Relaxed crystal structures

BaCoGaN2 (R-3m), relaxed in r2SCAN:
{"group": "R-3m", "cell": {"a": 4.538, "c": 30.578}, "sites": [["Ba", "6c", 0, 0, 0.2228], ["Co", "6c", 0, 0, 0.0367], ["Ga", "6c", 0, 0, 0.3498], ["N", "6c", 0, 0, 0.0924], ["N", "6c", 0, 0, 0.1328]]}

BaCoGaN2 (C2/c), relaxed in r2SCAN:
{"group": "C2/c", "cell": {"a": 7.706, "b": 8.977, "c": 5.463, "beta": 122.53}, "sites": [["Ba", "4e", 0, 0.6298, 0.25], ["Ga", "4e", 0, 0.0174, 0.25], ["Co", "4d", 0.75, 0.25, 0], ["N", "8f", 0.8268, 0.1021, 0.8476]]}

BaCoGaN2 (P-1), relaxed in r2SCAN:
{"group": "P-1", "cell": {"a": 5.987, "b": 6.127, "c": 6.184, "alpha": 92.55, "beta": 116.11, "gamma": 116.07}, "sites": [["Ba", "2i", 0.0072, 0.2136, 0.2971], ["Co", "2i", 0.4984, 0.366, 0.1275], ["Ga", "2i", 0.3615, 0.8019, 0.2958], ["N", "2i", 0.4137, 0.2981, 0.7974], ["N", "2i", 0.4902, 0.8272, 0.6589]]}

BaCoN (P42/mmc), relaxed in r2SCAN:
{"group": "P4_2/mmc", "cell": {"a": 3.644, "c": 8.556}, "sites": [["Ba", "2e", 0, 0, 0.25], ["Co", "2b", 0.5, 0.5, 0], ["N", "2c", 0, 0.5, 0]]}

BaCoGaN2 (P21), relaxed in r2SCAN:
{"group": "P2_1", "cell": {"a": 5.587, "b": 5.067, "c": 18.812, "beta": 88.66}, "sites": [["Ga", "2a", 0.1469, -0.0407, 0.0078], ["N", "2a", 0.1769, 0.3327, -0.0114], ["Ga", "2a", 0.6131, -0.0201, 0.1073], ["Ga", "2a", 0.3901, 0.5, 0.0514], ["N", "2a", 0.6681, 0.3314, 0.076], ["N", "2a", 0.3051, 0.8262, 0.0903], ["N", "2a", 0.7117, 0.9342, 0.2058], ["Co", "2a", 0.5242, 0.1866, 0.254], ["Co", "2a", 0.5143, 0.6929, 0.256], ["N", "2a", 0.322, 0.4317, 0.2888], ["Ba", "2a", -0.014, 0.4857, 0.1742], ["Ba", "2a", 0.029, 0.975, 0.3303], ["Co", "2a", 0, 0.2259, 0.5001], ["N", "2a", 0.8043, 0.9762, 0.465], ["Ba", "2a", 0.5307, 0.4715, 0.4227]]}

BaCoGaN2 (P21), relaxed in r2SCAN:
{"group": "P2_1", "cell": {"a": 5.525, "b": 5.07, "c": 43.938, "beta": 89.23}, "sites": [["Ga", "2a", 0.1652, 0.9668, 0.0006], ["N", "2a", 0.1688, 0.3482, -0.0017], ["Ga", "2a", 0.6608, 0.9671, 0.0388], ["Ga", "2a", 0.3335, 0.4678, 0.034], ["N", "2a", 0.667, 0.3487, 0.0358], ["N", "2a", 0.3259, 0.8485, 0.037], ["Ga", "2a", 0.1526, 0.9658, 0.0744], ["Ga", "2a", 0.8363, 0.47, 0.072], ["N", "2a", 0.1658, 0.3462, 0.0714], ["N", "2a", 0.8182, 0.8499, 0.0761], ["Ga", "2a", 0.6302, 0.9811, 0.1155], ["Ga", "2a", 0.3838, 0.5027, 0.0991], ["N", "2a", 0.6714, 0.3467, 0.1079], ["N", "2a", 0.3086, 0.8428, 0.1102], ["N", "2a", 0.7131, 0.9343, 0.1597], ["Co", "2a", 0.5363, 0.1848, 0.1817], ["Co", "2a", 0.5261, 0.6959, 0.1827], ["N", "2a", 0.3391, 0.4325, 0.1973], ["Ba", "2a", 0.9881, 0.4827, 0.1499], ["Ba", "2a", 0.0442, 0.9746, 0.2154], ["Ba", "2a", 0.5509, 0.4714, 0.2545], ["N", "2a", 0.8244, 0.9745, 0.2732], ["Co", "2a", 0.0238, 0.2246, 0.2879], ["Co", "2a", 0.0239, 0.724, 0.2878], ["N", "2a", 0.2224, 0.4742, 0.3029], ["Ba", "2a", 0.4924, 0.9733, 0.3216], ["Ba", "2a", 0.9875, 0.4734, 0.3604], ["N", "2a", 0.7155, 0.9733, 0.3794], ["Co", "2a", 0.5116, 0.2232, 0.394], ["Co", "2a", 0.5116, 0.7235, 0.394], ["N", "2a", 0.3076, 0.4733, 0.4085], ["Ba", "2a", 0.0357, 0.9734, 0.4277], ["Ba", "2a", 0.5316, 0.4734, 0.4663], ["N", "2a", 0.7991, 0.9734, 0.4855], ["Co", "2a", 0, 0.2234, 0.5]]}

BaCoGaN2 (P1), relaxed in r2SCAN:
{"group": "P1", "cell": {"a": 5.536, "b": 5.493, "c": 53.753, "alpha": 90.21, "beta": 89.83, "gamma": 119.88}, "sites": [["N", "1a", 0.013, 0.325, 0], ["N", "1a", 0.3355, 0.0212, 0.0008], ["N", "1a", 0.7033, 0.6985, 0.0003], ["Ga", "1a", 0.363, 0.3648, 0.014], ["Ga", "1a", 0.6645, 0.0137, 0.0138], ["Ga", "1a", 0.0211, 0.669, 0.0135], ["N", "1a", 0.352, 0.3554, 0.0499], ["N", "1a", 0.679, 0.0176, 0.0498], ["N", "1a", 0.0165, 0.6808, 0.0496], ["Ga", "1a", 0.3478, 0.017, 0.0621], ["Ga", "1a", 0.685, 0.6856, 0.062], ["Ga", "1a", 0.0154, 0.3493, 0.0621], ["N", "1a", 0.3486, 0.0175, 0.0982], ["N", "1a", 0.6829, 0.6844, 0.0979], ["N", "1a", 0.0157, 0.3513, 0.098], ["Ga", "1a", 0.3482, 0.3538, 0.1104], ["Ga", "1a", 0.6845, 0.0188, 0.1103], ["Ga", "1a", 0.0131, 0.6846, 0.1105], ["N", "1a", 0.3453, 0.3547, 0.1463], ["N", "1a", 0.6875, 0.0204, 0.1462], ["N", "1a", 0.0106, 0.6868, 0.1465], ["Ga", "1a", 0.3535, 0.0204, 0.1574], ["Ga", "1a", 0.6751, 0.6824, 0.1595], ["Ga", "1a", 0.0142, 0.3574, 0.1593], ["N", "1a", 0.3649, 0.02, 0.1925], ["N", "1a", 0.0146, 0.3688, 0.1958], ["N", "1a", 0.6634, 0.6725, 0.1961], ["Ga", "1a", 0.6857, 0.0237, 0.2085], ["Ga", "1a", 0.0215, 0.7216, 0.2066], ["Ga", "1a", 0.3221, 0.3177, 0.2074], ["N", "1a", 0.1064, 0.0168, 0.234], ["Co", "1a", 0.8734, 0.0914, 0.2514], ["N", "1a", 0.7741, 0.2135, 0.2778], ["Ba", "1a", 0.2196, 0.7741, 0.2713], ["Co", "1a", 0.9109, 0.0674, 0.2994], ["N", "1a", 0.0611, 0.9415, 0.3223], ["Ba", "1a", 0.6028, 0.393, 0.3205], ["Co", "1a", 0.9198, 0.0774, 0.3453], ["N", "1a", 0.7766, 0.2183, 0.3677], ["Ba", "1a", 0.2304, 0.767, 0.3665], ["Co", "1a", 0.9185, 0.0798, 0.3901], ["N", "1a", 0.0615, 0.9404, 0.4127], ["Ba", "1a", 0.5991, 0.4004, 0.4114], ["Co", "1a", 0.9146, 0.0846, 0.4348], ["N", "1a", 0.7668, 0.2302, 0.4567], ["Ba", "1a", 0.232, 0.7672, 0.457], ["Co", "1a", 0.9134, 0.087, 0.4787], ["N", "1a", 0.0611, 0.9424, 0.5006], ["Ba", "1a", 0.5952, 0.4062, 0.4998], ["Co", "1a", 0.9131, 0.0882, 0.5223], ["N", "1a", 0.7654, 0.2336, 0.5445], ["Ba", "1a", 0.2295, 0.7714, 0.5447], ["Co", "1a", 0.9091, 0.0926, 0.5667], ["N", "1a", 0.0513, 0.9534, 0.5891], ["Ba", "1a", 0.5965, 0.4062, 0.5891], ["Co", "1a", 0.9103, 0.092, 0.6118], ["N", "1a", 0.7609, 0.2393, 0.6334], ["Ba", "1a", 0.2283, 0.7738, 0.6327], ["Co", "1a", 0.911, 0.0923, 0.655], ["N", "1a", 0.058, 0.948, 0.6774], ["Ba", "1a", 0.5917, 0.4122, 0.6767], ["Co", "1a", 0.9096, 0.0939, 0.6989], ["N", "1a", 0.7654, 0.2355, 0.7213], ["Ba", "1a", 0.2235, 0.7793, 0.7211], ["Co", "1a", 0.9037, 0.0993, 0.7446], ["N", "1a", 0.0462, 0.9599, 0.767], ["Ba", "1a", 0.5917, 0.4125, 0.7665], ["Co", "1a", 0.9033, 0.1004, 0.7895], ["N", "1a", 0.7647, 0.2372, 0.8124], ["Ba", "1a", 0.2169, 0.7864, 0.8111], ["Co", "1a", 0.9058, 0.0984, 0.835], ["N", "1a", 0.0432, 0.9634, 0.858], ["Ba", "1a", 0.5936, 0.4111, 0.8572], ["Co", "1a", 0.9026, 0.1005, 0.8807], ["N", "1a", 0.7693, 0.2312, 0.9051], ["Ba", "1a", 0.224, 0.7789, 0.902], ["Co", "1a", 0.9165, 0.0832, 0.9259], ["N", "1a", 0.0682, 0.9386, 0.9462], ["Ba", "1a", 0.6374, 0.3698, 0.9528], ["Ga", "1a", 0.0103, 0.0111, 0.9783]]}

BaCoGaN2 (P21/c), relaxed in r2SCAN:
{"group": "P2_1/c", "cell": {"a": 6.543, "b": 7.66, "c": 6.233, "beta": 90.13}, "sites": [["Ba", "4e", 0.5174, 0.105, 0.2831], ["Ga", "4e", 0.132, 0.1366, 0.9494], ["Co", "4e", 0.125, 0.808, 0.3587], ["N", "4e", 0.1904, 0.886, 0.0505], ["N", "4e", 0.2145, 0.3212, 0.1528]]}

BaCoN (Cmcm), relaxed in r2SCAN:
{"group": "Cmcm", "cell": {"a": 5.735, "b": 9.251, "c": 13.79}, "sites": [["Co", "4a", 0, 0, 0], ["N", "8f", 0, 0.1526, 0.0758], ["Co", "8f", 0, 0.2954, 0.1612], ["N", "4c", 0, 0.4368, 0.25], ["Ba", "8f", 0, 0.6536, 0.085], ["Ba", "4c", 0, 0.9831, 0.25]]}

BaCoGaN2 (P1), relaxed in r2SCAN:
{"group": "P1", "cell": {"a": 5.496, "b": 5.458, "c": 51.892, "alpha": 89.43, "beta": 90.66, "gamma": 118.59}, "sites": [["N", "1a", 0.68, 0.658, 0], ["N", "1a", 0.003, 0.3537, 0.0012], ["N", "1a", 0.3713, 0.0318, 0.0003], ["Ga", "1a", 0.0337, 0.6992, 0.0145], ["Ga", "1a", 0.3365, 0.3467, 0.0143], ["Ga", "1a", 0.6911, 0.0029, 0.0142], ["N", "1a", 0.029, 0.6894, 0.0517], ["N", "1a", 0.3559, 0.3501, 0.0517], ["N", "1a", 0.6922, 0.0132, 0.0515], ["Ga", "1a", 0.3595, 0.0145, 0.0645], ["Ga", "1a", 0.6898, 0.6775, 0.0644], ["Ga", "1a", 0.0225, 0.3464, 0.0642], ["N", "1a", 0.36, 0.0089, 0.1019], ["N", "1a", 0.6914, 0.6737, 0.1015], ["N", "1a", 0.0248, 0.3425, 0.1014], ["Ga", "1a", 0.3615, 0.3461, 0.1144], ["Ga", "1a", 0.699, 0.0114, 0.1143], ["Ga", "1a", 0.0273, 0.6774, 0.1145], ["N", "1a", 0.3645, 0.346, 0.1516], ["N", "1a", 0.7072, 0.0115, 0.1516], ["N", "1a", 0.03, 0.6784, 0.1518], ["Ga", "1a", 0.3709, 0.0076, 0.1631], ["Ga", "1a", 0.6927, 0.6694, 0.1653], ["Ga", "1a", 0.0319, 0.3447, 0.165], ["N", "1a", 0.384, 0.0016, 0.1994], ["N", "1a", 0.0335, 0.3512, 0.2027], ["N", "1a", 0.683, 0.6542, 0.2033], ["Ga", "1a", 0.7096, 0.0073, 0.216], ["Ga", "1a", 0.0447, 0.705, 0.2141], ["Ga", "1a", 0.3439, 0.3002, 0.2149], ["N", "1a", 0.1281, 0.9963, 0.2423], ["Co", "1a", 0.8969, 0.0711, 0.2605], ["N", "1a", 0.7976, 0.1826, 0.2885], ["Ba", "1a", 0.2443, 0.7466, 0.2817], ["Co", "1a", 0.9401, 0.0421, 0.3108], ["N", "1a", 0.0959, 0.897, 0.3317], ["Ba", "1a", 0.5853, 0.405, 0.3276], ["Co", "1a", 0.2493, 0.7458, 0.3514], ["N", "1a", 0.4016, 0.5939, 0.3715], ["Ba", "1a", 0.9018, 0.0939, 0.374], ["Co", "1a", 0.5437, 0.4527, 0.3943], ["N", "1a", 0.6849, 0.3144, 0.418], ["Ba", "1a", 0.2366, 0.7617, 0.4179], ["Co", "1a", 0.5479, 0.4501, 0.4417], ["N", "1a", 0.409, 0.5895, 0.4645], ["Ba", "1a", 0.9102, 0.0884, 0.4618], ["Co", "1a", 0.2591, 0.7392, 0.4844], ["N", "1a", 0.109, 0.889, 0.5042], ["Ba", "1a", 0.6079, 0.39, 0.5066], ["Co", "1a", 0.9705, 0.0279, 0.5271], ["N", "1a", 0.8336, 0.1634, 0.5508], ["Ba", "1a", 0.282, 0.7162, 0.5506], ["Co", "1a", 0.9748, 0.025, 0.5745], ["N", "1a", 0.1175, 0.8831, 0.5972], ["Ba", "1a", 0.6158, 0.3845, 0.5945], ["Co", "1a", 0.2706, 0.7313, 0.6171], ["N", "1a", 0.424, 0.5792, 0.637], ["Ba", "1a", 0.9254, 0.078, 0.6392], ["Co", "1a", 0.5662, 0.4378, 0.6598], ["N", "1a", 0.7069, 0.2997, 0.6836], ["Ba", "1a", 0.2582, 0.7473, 0.6832], ["Co", "1a", 0.5695, 0.4357, 0.7072], ["N", "1a", 0.4303, 0.5752, 0.7299], ["Ba", "1a", 0.9316, 0.0741, 0.727], ["Co", "1a", 0.2807, 0.7246, 0.7498], ["N", "1a", 0.1306, 0.8745, 0.7697], ["Ba", "1a", 0.6295, 0.3755, 0.7717], ["Co", "1a", 0.9926, 0.013, 0.7926], ["N", "1a", 0.8562, 0.1481, 0.8165], ["Ba", "1a", 0.3053, 0.7002, 0.8156], ["Co", "1a", 0.9984, 0.0088, 0.84], ["N", "1a", 0.142, 0.8659, 0.8626], ["Ba", "1a", 0.641, 0.3667, 0.8594], ["Co", "1a", 0.2928, 0.7163, 0.8829], ["N", "1a", 0.4427, 0.5683, 0.9036], ["Ba", "1a", 0.9547, 0.0563, 0.9046], ["Co", "1a", 0.59, 0.4195, 0.9247], ["N", "1a", 0.7434, 0.2641, 0.9444], ["Ba", "1a", 0.3093, 0.7079, 0.9521], ["Ga", "1a", 0.6823, 0.3487, 0.9772]]}

BaCoGaN2 (I4/mmm), relaxed in r2SCAN:
{"group": "I4/mmm", "cell": {"a": 4.157, "c": 20.015}, "sites": [["Ba", "4e", 0, 0, 0.1586], ["Co", "4e", 0, 0, 0.4389], ["Ga", "4c", 0, 0.5, 0], ["N", "4e", 0, 0, 0.2955], ["N", "4e", 0, 0, 0.3564]]}
